Relaxed crystal structures

SrCoF4 (I41/a), relaxed in r2SCAN+U:
{"group": "I4_1/a", "origin": 2, "cell": {"a": 5.464, "c": 11.524}, "sites": [["Co", "4a", 0, 0.25, 0.125], ["Sr", "4b", 0, 0.25, 0.625], ["F", "16f", 0.1748, 0.0021, 0.2145]]}

CaCoF4 (I41/a), relaxed in r2SCAN+U:
{"group": "I4_1/a", "origin": 2, "cell": {"a": 5.26, "c": 10.858}, "sites": [["Co", "4a", 0, 0.25, 0.125], ["Ca", "4b", 0, 0.25, 0.625], ["F", "16f", 0.1939, -0.0013, 0.2212]]}

Na2CoF4 (Fd-3m), relaxed in r2SCAN+U:
{"group": "Fd-3m", "origin": 2, "cell": {"a": 9.022}, "sites": [["Co", "8a", 0.125, 0.125, 0.125], ["Na", "16d", 0.5, 0.5, 0.5], ["F", "32e", 0.2491, 0.2491, 0.2491]]}

BeCoF4 (I-4), relaxed in r2SCAN+U:
{"group": "I-4", "cell": {"a": 5.106, "c": 7.555}, "sites": [["Co", "2a", 0, 0, 0], ["Be", "2c", 0, 0.5, 0.25], ["F", "8g", 0.1359, 0.2897, 0.1348]]}

SrCoF4 (C2/c), relaxed in PBE+U:
{"group": "C2/c", "cell": {"a": 7.415, "b": 11.682, "c": 5.344, "beta": 130.17}, "sites": [["Sr", "4e", 0, 0.1342, 0.25], ["Co", "4e", 0, 0.5937, 0.25], ["F", "8f", 0.1465, 0.2939, 0.6478], ["F", "8f", 0.2389, 0.472, 0.2069]]}

BaCoF4 (I41/a), relaxed in PBE+U:
{"group": "I4_1/a", "origin": 2, "cell": {"a": 5.745, "c": 12.653}, "sites": [["Ba", "4a", 0, 0.25, 0.125], ["Co", "4b", 0, 0.25, 0.625], ["F", "16f", 0.1463, 0.0025, 0.2949]]}

BaCoF4 (I41/a), relaxed in r2SCAN+U:
{"group": "I4_1/a", "origin": 2, "cell": {"a": 5.68, "c": 12.42}, "sites": [["Ba", "4a", 0, 0.25, 0.125], ["Co", "4b", 0, 0.25, 0.625], ["F", "16f", 0.1521, -0.0038, 0.2921]]}

CaCoF4 (P2/c), relaxed in PBE+U:
{"group": "P2/c", "cell": {"a": 5.257, "b": 5.524, "c": 5.447, "beta": 95.72}, "sites": [["Ca", "2e", 0, 0.2324, 0.25], ["Co", "2f", 0.5, 0.6945, 0.25], ["F", "4g", 0.2447, 0.0727, 0.5885], ["F", "4g", 0.2583, 0.4488, 0.9881]]}

CaCoF4 (P2/c), relaxed in r2SCAN+U:
{"group": "P2/c", "cell": {"a": 5.191, "b": 5.41, "c": 5.363, "beta": 95.76}, "sites": [["Ca", "2e", 0, 0.2349, 0.25], ["Co", "2f", 0.5, 0.6961, 0.25], ["F", "4g", 0.2473, 0.067, 0.5867], ["F", "4g", 0.2582, 0.4525, 0.9868]]}
